Relaxed structures from a DFT study of these cases:
- the reaction Hf(NMe2)4 → C8H23HfN4* + H* (by C-H scission, with the H going to the surface's N; Hf(NMe2)4 = tetrakis(dimethylamido)hafnium) on bare TiN(100)
- the reaction Hf(NMe2)4 → Hf(NMe2)3* + NMe2* (Hf(NMe2)4 = tetrakis(dimethylamido)hafnium) on bare TiN(100)
- the reaction Hf(NMe2)4 → C8H23HfN4* + H* (by C-H scission, on the surface's metal atoms; Hf(NMe2)4 = tetrakis(dimethylamido)hafnium) on bare TiN(100)
- tetrakis(dimethylamido)hafnium adsorbed on bare TiN(100)

They can include metastable forms and reference structures, such as a clean host or a free molecule. Learned potentials proposed many of the starting structures, and made any amorphous part.

A slab (C8H24HfN56Ti52), relaxed in r2SCAN+rVV10 with the first 52 atoms held:
141
Lattice="10.77 0 0 0 10.77 0 0 0 27.5" pbc="T T F"
N 0 0 6
Ti 2.071 0.414 6
N 4.142 0.828 6
Ti 6.214 1.243 6
N 8.285 1.657 6
Ti 10.356 2.071 6
N 1.657 2.485 6
Ti 3.728 2.9 6
N 5.799 3.314 6
Ti 7.87 3.728 6
N 9.942 4.142 6
Ti 1.243 4.557 6
N 3.314 4.971 6
Ti 5.385 5.385 6
N 7.456 5.799 6
Ti 9.527 6.214 6
N 0.828 6.628 6
Ti 2.9 7.042 6
N 4.971 7.456 6
Ti 7.042 7.87 6
N 9.113 8.285 6
Ti 0.414 8.699 6
N 2.485 9.113 6
Ti 4.557 9.527 6
N 6.628 9.942 6
Ti 8.699 10.356 6
Ti 0 0 8.112
N 2.071 0.414 8.112
Ti 4.142 0.828 8.112
N 6.214 1.243 8.112
Ti 8.285 1.657 8.112
N 10.356 2.071 8.112
Ti 1.657 2.485 8.112
N 3.728 2.9 8.112
Ti 5.799 3.314 8.112
N 7.87 3.728 8.112
Ti 9.942 4.142 8.112
N 1.243 4.557 8.112
Ti 3.314 4.971 8.112
N 5.385 5.385 8.112
Ti 7.456 5.799 8.112
N 9.527 6.214 8.112
Ti 0.828 6.628 8.112
N 2.9 7.042 8.112
Ti 4.971 7.456 8.112
N 7.042 7.87 8.112
Ti 9.113 8.285 8.112
N 0.414 8.699 8.112
Ti 2.485 9.113 8.112
N 4.557 9.527 8.112
Ti 6.628 9.942 8.112
N 8.699 10.356 8.112
N 0.006 0.004 10.231
Ti 2.088 0.443 10.246
N 4.138 0.835 10.25
Ti 6.182 1.256 10.223
N 8.284 1.66 10.232
Ti 10.383 2.076 10.218
N 1.658 2.486 10.245
Ti 7.853 3.731 10.237
N 9.946 4.142 10.226
Ti 1.269 4.538 10.217
Ti 5.366 5.369 10.208
N 7.453 5.797 10.231
Ti 9.53 6.212 10.226
N 0.833 6.626 10.237
Ti 2.912 7.011 10.239
N 4.971 7.461 10.229
Ti 7.044 7.865 10.22
N 9.118 8.287 10.231
Ti 0.419 8.711 10.213
N 2.485 9.113 10.235
Ti 4.549 9.551 10.217
N 6.628 9.948 10.224
Ti 8.698 10.357 10.211
N 5.786 3.311 10.266
N 3.316 4.96 10.289
Ti 3.71 2.895 10.359
Ti 8.308 1.654 12.212
Ti 9.937 4.148 12.224
Ti 7.561 5.822 12.216
Ti 0.808 6.649 12.224
Ti 4.973 7.568 12.2
Ti 9.12 8.299 12.227
Ti 2.463 9.099 12.225
Ti 6.662 9.96 12.221
Ti 10.759 10.754 12.224
N 6.238 1.234 12.343
N 10.323 2.063 12.333
Ti 5.85 3.23 12.298
N 1.235 4.572 12.342
N 2.05 0.391 12.384
Ti 4.163 0.747 12.367
Ti 1.577 2.47 12.351
N 7.872 3.733 12.4
Ti 3.207 4.966 12.422
N 5.435 5.414 12.366
N 9.542 6.227 12.403
N 2.908 7.049 12.394
N 7.05 7.872 12.385
N 0.413 8.702 12.389
N 4.567 9.509 12.356
N 8.706 10.358 12.387
N 3.711 2.862 12.512
H 5.164 5.5 13.355
H 10.186 3.691 14.523
H 5.945 4.532 14.493
N 4.379 0.603 14.617
N 1.275 2.661 14.646
N 3.749 4.824 14.571
H 6.19 10.251 14.61
H 0.864 4.729 14.731
H 2.606 10.209 14.737
H 6.392 1.239 14.843
H 10.371 1.374 14.788
Hf 3.454 2.612 14.823
H 1.164 0.553 14.856
C 0.418 3.779 15.005
C 5.022 4.186 14.984
H 4.101 9.309 14.989
C 5.749 0.392 15.074
C 0.631 1.45 15.17
H 2.342 6.27 15.197
C 3.6 10.267 15.185
H 4.025 6.773 15.369
C 3.343 5.911 15.452
H 0.193 3.793 16.079
H 5.196 4.316 16.058
H 5.781 0.202 16.154
H 0.579 1.448 16.265
H 3.477 10.373 16.272
H 3.339 5.593 16.504
N 3.357 2.516 16.902
H 5.435 2.144 16.965
H 1.373 3.044 17.361
C 4.584 2.271 17.635
C 2.308 2.792 17.855
H 4.514 1.373 18.27
H 4.826 3.115 18.303
H 2.117 1.933 18.519
H 2.572 3.638 18.51
